Relaxed structures from a DFT study of C on As's site at the Ga core of the 30° Shockley partial in GaAs (F-43m)

They can include metastable forms and reference structures, such as a clean host or a free molecule. Learned potentials proposed many of the starting structures, and made any amorphous part.

The defect in the dipole's cell (As287CGa288, charge -1), relaxed in r2SCAN:
576
Lattice="21.4436 -19.6645 0.9696 20.3312 19.6645 -0.8532 0 0 16.0337" pbc="T T T"
As 12.512 9.406 -0.359
Ga 28.711 10.22 -0.288
As 17.199 6.136 -0.183
As 24.148 6.123 -0.152
Ga 19.521 6.948 -0.151
Ga 26.452 6.936 -0.206
As 19.483 9.398 -0.162
As 26.416 9.387 -0.211
Ga 14.852 10.209 -0.232
Ga 21.8 10.2 -0.158
As 14.867 12.669 -0.205
Ga 24.11 13.471 -0.151
As 21.909 2.859 -0.071
Ga 17.265 3.689 -0.118
Ga 24.215 3.673 -0.098
As 21.803 12.657 -0.122
Ga 17.202 13.469 -0.132
As 24.135 15.928 -0.076
Ga 22.023 0.409 0.045
As 17.26 15.927 -0.045
Ga 19.589 16.766 -0.019
As 12.969 -0.455 0.141
Ga 15.214 0.419 0.052
Ga 26.861 -2.854 0.237
Ga 12.984 -2.916 0.287
As 29.304 -6.936 0.401
As 31.652 -3.589 0.396
Ga 10.722 -6.307 0.469
Ga 31.638 -6.073 0.496
As 10.754 -3.897 0.476
As 8.385 -7.009 0.595
Ga 6.096 -2.903 0.72
Ga 34.014 -2.818 0.863
As 6.14 -0.427 0.86
Ga 3.902 0.442 0.967
As 41.228 -0.431 1.1
Ga 38.936 0.395 1.162
As 4.221 2.885 1.204
As 34.169 -0.374 1.281
Ga 6.583 3.689 1.268
As 6.641 6.147 1.369
Ga 34.49 3.741 1.504
As 34.524 6.186 1.535
Ga 8.99 6.932 1.558
Ga 11.36 10.249 1.63
As 11.429 2.812 1.683
As 32.19 2.992 1.673
As 13.697 6.133 1.724
Ga 29.901 6.995 1.673
As 29.873 9.435 1.7
As 9.582 -0.622 1.765
Ga 13.747 3.679 1.799
As 27.615 6.137 1.793
Ga 16.031 6.943 1.816
As 16.016 9.398 1.794
As 22.952 9.388 1.845
Ga 25.258 10.196 1.806
As 25.256 12.65 1.837
As 18.433 2.865 1.913
As 25.376 2.86 1.913
Ga 20.745 3.684 1.924
Ga 27.674 3.681 1.851
As 20.676 6.132 1.865
Ga 22.989 6.937 1.853
Ga 18.344 10.2 1.888
As 18.349 12.656 1.883
Ga 20.667 13.475 1.902
As 30.044 -0.41 1.953
Ga 25.516 0.409 2.01
As 20.712 15.934 1.979
Ga 23.024 16.769 1.959
As 16.276 -0.411 2.113
As 23.211 -0.403 2.056
Ga 11.765 0.398 2.075
Ga 18.574 0.419 2.069
As 18.73 -16.8 2.209
Ga 21.04 -15.962 2.176
As 21.04 -3.678 2.191
Ga 16.406 -2.863 2.216
Ga 23.352 -2.856 2.195
As 21.106 -13.504 2.251
Ga 16.495 -12.671 2.312
Ga 23.426 -12.684 2.261
As 16.497 -10.219 2.334
As 23.452 -10.226 2.288
Ga 18.806 -9.403 2.29
Ga 25.78 -9.411 2.33
As 25.77 -6.953 2.305
As 18.786 -6.949 2.273
Ga 21.099 -6.132 2.257
As 14.113 -3.703 2.307
As 28.054 -3.677 2.284
Ga 30.379 -2.823 2.32
Ga 14.149 -6.157 2.352
Ga 28.099 -6.134 2.377
Ga 9.552 -3.011 2.408
Ga 32.174 0.65 2.374
As 30.47 -10.256 2.488
Ga 11.861 -9.443 2.47
As 11.854 -6.999 2.496
As 32.807 -6.939 2.539
Ga 7.224 -6.205 2.615
As 7.248 -3.759 2.669
Ga 7.493 0.414 2.747
Ga 35.154 -6.164 2.765
As 35.201 -3.704 2.848
Ga 37.563 -2.92 2.951
As 2.834 -0.428 2.976
Ga 0.549 0.415 3.038
As 37.797 -0.458 3.153
Ga 35.515 0.353 3.246
As 7.798 2.829 3.26
As 35.619 2.847 3.459
Ga 10.175 3.591 3.611
As 10.171 6.076 3.595
Ga 33.375 6.986 3.56
Ga 31.082 3.845 3.688
As 31.046 6.26 3.679
Ga 12.505 6.935 3.705
As 12.538 9.408 3.666
Ga 28.705 10.219 3.728
As 14.93 2.861 3.847
As 28.839 2.861 3.841
As 17.199 6.139 3.839
Ga 26.452 6.951 3.803
As 26.393 9.401 3.819
Ga 14.896 10.209 3.821
As 14.864 12.671 3.818
Ga 17.256 3.691 3.896
Ga 24.213 3.681 3.911
As 24.15 6.131 3.859
Ga 19.531 6.958 3.874
As 19.479 9.402 3.939
Ga 21.797 10.184 3.865
As 21.808 12.652 3.897
Ga 17.212 13.427 3.922
Ga 24.113 13.477 3.859
As 24.178 15.94 3.931
Ga 28.914 0.38 3.978
As 21.902 2.891 3.956
As 17.249 15.902 3.991
Ga 19.565 16.761 4
As 19.764 -0.405 4.066
As 26.626 -0.419 4.057
Ga 15.057 0.419 4.087
Ga 22.053 0.435 4.052
As 22.184 -16.786 4.174
Ga 17.579 -15.969 4.23
Ga 24.512 -15.953 4.185
As 17.576 -3.683 4.218
As 24.529 -3.685 4.22
Ga 19.877 -2.857 4.186
As 12.733 -0.432 4.198
As 17.638 -13.507 4.298
As 24.585 -13.497 4.268
Ga 19.948 -12.684 4.263
Ga 26.918 -12.683 4.332
As 19.964 -10.225 4.291
As 26.956 -10.221 4.35
Ga 22.282 -9.408 4.288
As 15.324 -6.961 4.34
As 22.265 -6.952 4.27
Ga 17.628 -6.136 4.279
Ga 24.587 -6.14 4.294
Ga 12.935 -2.882 4.3
Ga 26.85 -2.863 4.253
As 13.043 -10.241 4.438
Ga 15.343 -9.411 4.351
As 29.305 -6.933 4.409
As 31.665 -3.586 4.4
Ga 29.294 -9.407 4.46
Ga 10.66 -6.145 4.488
Ga 31.64 -6.07 4.503
As 10.632 -3.663 4.501
As 8.373 -6.996 4.606
Ga 6.163 -2.907 4.722
As 6.415 -0.442 4.818
Ga 34.049 -2.854 4.857
Ga 4.088 0.413 4.94
Ga 32.258 0.646 4.859
As 41.155 -0.433 5.131
Ga 38.869 0.408 5.205
As 4.248 2.872 5.202
As 34.381 -0.437 5.276
Ga 6.597 3.676 5.261
As 6.649 6.139 5.365
Ga 34.512 3.747 5.483
As 34.533 6.19 5.543
As 32.228 2.972 5.636
Ga 8.991 6.931 5.558
Ga 11.344 10.252 5.626
As 11.391 2.791 5.716
As 13.688 6.121 5.737
Ga 29.895 7.003 5.71
As 29.877 9.441 5.715
Ga 13.733 3.663 5.82
Ga 27.666 3.685 5.827
As 27.609 6.14 5.8
Ga 16.021 6.956 5.837
As 16.105 9.403 5.834
Ga 25.196 10.189 5.841
As 30.244 -0.352 5.947
As 18.44 2.878 5.918
As 25.371 2.861 5.921
As 20.645 6.203 5.929
Ga 22.968 6.953 5.852
As 22.873 9.395 5.911
As 18.371 12.573 5.921
As 25.239 12.638 5.853
Ga 20.652 13.471 5.92
Ga 18.594 0.429 6.043
Ga 25.481 0.41 6.048
Ga 20.732 3.743 5.955
As 20.718 15.932 5.978
Ga 23.029 16.771 5.955
As 16.304 -0.409 6.061
As 23.188 -0.41 6.077
As 18.716 -16.791 6.221
Ga 21.032 -15.957 6.188
As 21.038 -3.68 6.205
Ga 16.409 -2.862 6.21
Ga 23.349 -2.862 6.204
Ga 18.531 10.073 6.181
As 21.101 -13.5 6.261
Ga 16.502 -12.668 6.318
Ga 23.421 -12.675 6.271
As 16.5 -10.217 6.347
As 23.452 -10.219 6.297
Ga 18.809 -9.402 6.301
Ga 25.78 -9.404 6.342
As 18.786 -6.949 6.287
As 25.777 -6.944 6.314
Ga 14.156 -6.158 6.346
Ga 21.098 -6.134 6.269
As 14.118 -3.704 6.284
As 28.077 -3.658 6.289
Ga 30.406 -2.786 6.319
Ga 11.626 0.39 6.272
Ga 11.865 -9.445 6.441
As 11.86 -7.003 6.436
Ga 28.109 -6.12 6.384
As 30.461 -10.257 6.489
As 32.8 -6.935 6.548
Ga 7.209 -6.222 6.636
Ga 9.516 -3.011 6.627
As 7.218 -3.78 6.716
Ga 35.147 -6.159 6.788
As 35.182 -3.697 6.881
As 2.872 -0.423 6.916
Ga 37.537 -2.893 6.961
Ga 0.582 0.416 6.993
Ga 7.346 0.429 6.95
As 37.71 -0.428 7.203
As 9.516 -0.616 7.254
Ga 35.416 0.437 7.335
As 7.757 2.85 7.289
As 35.601 2.897 7.48
Ga 10.149 3.606 7.631
As 10.157 6.084 7.606
Ga 33.368 6.992 7.566
Ga 31.084 3.727 7.674
As 31.066 6.18 7.676
Ga 12.495 6.936 7.708
As 12.508 9.407 7.655
Ga 28.702 10.221 7.729
As 28.811 2.885 7.839
As 17.264 6.212 7.832
Ga 26.438 6.934 7.811
As 26.405 9.386 7.806
Ga 14.857 10.191 7.782
As 14.876 12.661 7.812
Ga 29 0.441 7.912
As 14.978 2.891 7.853
As 21.907 2.873 7.946
Ga 24.213 3.688 7.918
Ga 17.297 3.754 7.898
As 24.133 6.135 7.865
Ga 19.51 7.353 7.859
C 19.492 9.393 7.855
Ga 21.419 10.069 7.862
As 21.756 12.566 7.896
Ga 24.06 13.421 7.867
Ga 17.22 13.471 7.888
As 24.116 15.894 7.941
As 26.699 -0.407 8.033
As 17.258 15.931 7.973
Ga 19.585 16.771 7.998
As 19.723 -0.405 8.081
Ga 15.224 0.446 8.068
Ga 22.021 0.42 8.062
As 22.193 -16.786 8.172
Ga 17.579 -15.962 8.247
Ga 24.521 -15.956 8.182
As 17.56 -3.679 8.227
As 24.54 -3.678 8.226
Ga 19.864 -2.856 8.194
As 12.978 -0.44 8.157
As 17.638 -13.502 8.31
As 24.588 -13.499 8.268
Ga 19.948 -12.681 8.275
Ga 26.924 -12.693 8.334
As 19.968 -10.224 8.301
Ga 22.285 -9.405 8.299
As 22.271 -6.95 8.278
Ga 17.616 -6.134 8.289
Ga 24.593 -6.133 8.302
Ga 12.988 -2.905 8.303
Ga 26.862 -2.855 8.253
As 13.022 -10.221 8.445
As 26.956 -10.228 8.357
Ga 15.332 -9.41 8.36
As 15.309 -6.957 8.351
As 29.299 -6.936 8.418
As 31.648 -3.587 8.412
Ga 29.293 -9.41 8.467
Ga 10.722 -6.304 8.486
Ga 31.632 -6.07 8.512
As 10.758 -3.893 8.492
As 8.384 -7.009 8.612
Ga 6.078 -2.923 8.737
Ga 34.008 -2.813 8.879
As 6.135 -0.441 8.876
Ga 3.901 0.44 8.984
As 41.226 -0.427 9.117
Ga 38.936 0.405 9.179
As 4.22 2.884 9.221
As 34.166 -0.369 9.297
Ga 6.581 3.688 9.284
As 6.639 6.146 9.386
Ga 34.489 3.744 9.522
Ga 18.525 10.073 9.523
As 34.525 6.188 9.552
Ga 8.986 6.932 9.574
Ga 11.346 10.251 9.633
As 11.432 2.813 9.698
As 32.189 2.993 9.691
As 13.698 6.137 9.736
Ga 29.9 6.994 9.687
As 29.878 9.434 9.708
As 9.582 -0.622 9.78
Ga 13.75 3.685 9.812
As 27.614 6.136 9.804
As 20.641 6.203 9.815
Ga 16.027 6.963 9.801
As 16.097 9.409 9.76
As 22.874 9.396 9.798
Ga 25.198 10.193 9.793
As 25.245 12.644 9.849
As 18.435 2.878 9.924
As 25.377 2.861 9.925
Ga 20.729 3.743 9.91
Ga 27.675 3.68 9.866
Ga 22.965 6.954 9.875
As 18.369 12.57 9.851
Ga 20.647 13.471 9.887
As 30.044 -0.409 9.971
Ga 25.518 0.41 10.024
As 20.709 15.931 9.992
Ga 23.02 16.764 9.971
As 16.28 -0.403 10.127
As 23.215 -0.409 10.063
Ga 11.765 0.401 10.091
Ga 18.577 0.429 10.083
As 18.73 -16.793 10.226
Ga 21.041 -15.96 10.193
As 21.042 -3.679 10.206
Ga 16.408 -2.857 10.232
Ga 23.354 -2.86 10.208
As 21.106 -13.503 10.268
Ga 16.496 -12.67 10.328
Ga 23.426 -12.683 10.278
As 23.451 -10.225 10.306
Ga 18.808 -9.403 10.307
Ga 25.778 -9.411 10.349
As 25.769 -6.954 10.323
As 18.787 -6.949 10.29
Ga 21.1 -6.132 10.273
As 14.115 -3.699 10.322
As 28.054 -3.677 10.301
Ga 30.377 -2.822 10.337
As 16.499 -10.219 10.351
Ga 14.151 -6.154 10.367
Ga 28.097 -6.134 10.395
Ga 9.549 -3.012 10.422
Ga 32.172 0.652 10.393
As 30.46 -10.256 10.501
Ga 11.865 -9.442 10.482
As 11.857 -6.998 10.511
As 32.803 -6.936 10.551
Ga 7.216 -6.209 10.628
As 7.244 -3.763 10.685
Ga 35.152 -6.161 10.764
Ga 7.49 0.41 10.761
As 35.198 -3.7 10.86
Ga 37.557 -2.903 10.955
As 2.833 -0.431 10.991
Ga 0.55 0.415 11.053
As 37.794 -0.446 11.166
Ga 35.511 0.359 11.262
As 7.797 2.826 11.275
As 35.617 2.852 11.477
Ga 10.173 3.59 11.624
As 10.171 6.076 11.61
Ga 33.375 6.987 11.577
Ga 31.081 3.846 11.705
As 31.046 6.261 11.695
Ga 12.505 6.936 11.712
As 12.539 9.409 11.652
Ga 28.703 10.219 11.725
As 17.2 6.139 11.831
Ga 26.451 6.95 11.813
As 19.478 9.401 11.769
As 26.391 9.4 11.791
Ga 14.896 10.212 11.754
As 14.864 12.673 11.813
As 14.93 2.861 11.861
As 21.902 2.886 11.93
As 28.839 2.861 11.857
Ga 17.256 3.691 11.909
Ga 24.212 3.68 11.922
As 24.149 6.129 11.865
Ga 19.532 6.957 11.859
Ga 21.795 10.185 11.852
As 21.808 12.653 11.889
Ga 17.213 13.429 11.858
Ga 24.113 13.477 11.871
As 24.178 15.94 11.945
Ga 28.913 0.381 11.995
As 17.249 15.903 11.977
Ga 19.564 16.762 12.007
As 19.765 -0.407 12.078
As 26.626 -0.419 12.073
Ga 15.058 0.418 12.102
Ga 22.053 0.432 12.05
As 22.185 -16.785 12.191
Ga 17.578 -15.967 12.248
Ga 24.513 -15.952 12.201
As 17.576 -3.684 12.232
As 24.53 -3.686 12.237
Ga 19.878 -2.858 12.2
As 12.732 -0.433 12.214
As 17.638 -13.506 12.316
As 24.585 -13.496 12.286
Ga 19.948 -12.683 12.281
Ga 26.918 -12.682 12.349
As 19.964 -10.225 12.309
Ga 22.282 -9.408 12.307
As 22.265 -6.952 12.287
Ga 17.628 -6.136 12.295
Ga 24.587 -6.14 12.312
Ga 12.935 -2.882 12.315
Ga 26.85 -2.863 12.27
As 26.956 -10.22 12.368
Ga 15.343 -9.411 12.367
As 15.324 -6.961 12.356
As 29.304 -6.932 12.426
As 31.664 -3.585 12.417
As 13.042 -10.241 12.453
Ga 29.295 -9.406 12.477
Ga 10.66 -6.145 12.502
Ga 31.64 -6.069 12.516
As 10.632 -3.663 12.515
As 8.372 -6.996 12.617
Ga 6.163 -2.907 12.738
As 6.415 -0.441 12.834
Ga 34.048 -2.853 12.87
Ga 32.257 0.647 12.878
Ga 4.089 0.414 12.953
As 41.155 -0.433 13.145
Ga 38.869 0.408 13.22
As 4.25 2.872 13.218
As 34.38 -0.437 13.292
Ga 6.598 3.678 13.276
As 6.652 6.141 13.382
Ga 34.511 3.748 13.502
As 34.532 6.191 13.561
Ga 8.995 6.932 13.574
Ga 11.362 10.253 13.631
As 11.387 2.788 13.73
As 32.227 2.974 13.654
As 13.685 6.116 13.75
Ga 29.895 7.004 13.724
As 29.87 9.442 13.722
Ga 13.727 3.655 13.831
Ga 27.665 3.685 13.843
As 27.609 6.141 13.811
Ga 16.023 6.934 13.822
As 16.012 9.391 13.801
Ga 18.343 10.195 13.814
Ga 25.255 10.192 13.826
As 18.438 2.864 13.93
As 25.369 2.859 13.933
Ga 20.749 3.683 13.941
As 20.678 6.13 13.882
Ga 22.991 6.936 13.874
As 22.95 9.386 13.863
As 25.25 12.643 13.864
As 18.352 12.651 13.888
Ga 20.67 13.474 13.904
As 30.243 -0.352 13.965
As 20.719 15.934 13.989
Ga 23.032 16.775 13.966
As 16.301 -0.417 14.076
As 23.186 -0.409 14.086
Ga 18.592 0.418 14.056
Ga 25.479 0.407 14.063
As 18.716 -16.791 14.238
Ga 21.032 -15.957 14.205
As 21.037 -3.681 14.221
Ga 16.407 -2.868 14.225
Ga 23.347 -2.86 14.218
As 21.101 -13.5 14.278
Ga 16.501 -12.668 14.335
Ga 23.422 -12.675 14.288
As 23.453 -10.218 14.315
Ga 18.808 -9.402 14.319
As 18.785 -6.949 14.304
As 25.778 -6.943 14.333
Ga 21.097 -6.134 14.286
As 14.115 -3.708 14.3
As 28.077 -3.658 14.307
Ga 30.407 -2.786 14.337
Ga 11.625 0.387 14.288
As 16.498 -10.217 14.365
Ga 25.782 -9.403 14.361
Ga 14.154 -6.161 14.361
Ga 28.111 -6.12 14.402
As 30.473 -10.256 14.502
Ga 11.86 -9.447 14.454
As 11.857 -7.004 14.451
As 32.804 -6.936 14.561
Ga 7.218 -6.218 14.649
Ga 9.518 -3.009 14.641
As 7.222 -3.776 14.731
Ga 35.15 -6.159 14.787
As 35.185 -3.699 14.893
As 2.872 -0.419 14.931
Ga 37.542 -2.906 14.965
Ga 0.581 0.416 15.008
Ga 7.349 0.435 14.964
As 37.713 -0.438 15.216
As 9.515 -0.615 15.272
As 7.759 2.855 15.305
Ga 35.419 0.431 15.351
As 35.602 2.893 15.497
Ga 10.15 3.607 15.648
As 10.161 6.086 15.623
Ga 33.366 6.992 15.584
Ga 31.082 3.728 15.691
As 31.064 6.182 15.694
Ga 12.5 6.934 15.726
Ga 28.998 0.442 15.929
As 14.95 2.856 15.869
As 28.809 2.887 15.856
As 19.721 -0.41 16.098
As 26.696 -0.406 16.05
As 22.193 -16.786 16.189
Ga 24.522 -15.955 16.199
As 17.558 -3.682 16.244
As 24.537 -3.673 16.244
Ga 19.862 -2.86 16.211
Ga 17.579 -15.964 16.265
As 17.637 -13.504 16.327
As 24.59 -13.498 16.285
Ga 19.948 -12.682 16.292
As 19.967 -10.224 16.318
Ga 22.284 -9.405 16.316
As 22.271 -6.949 16.296
Ga 17.614 -6.136 16.306
Ga 24.592 -6.13 16.319
Ga 26.926 -12.693 16.35
As 26.964 -10.227 16.373
Ga 15.326 -9.411 16.377
As 15.306 -6.958 16.368
As 13.015 -10.221 16.462
Ga 29.305 -9.41 16.483
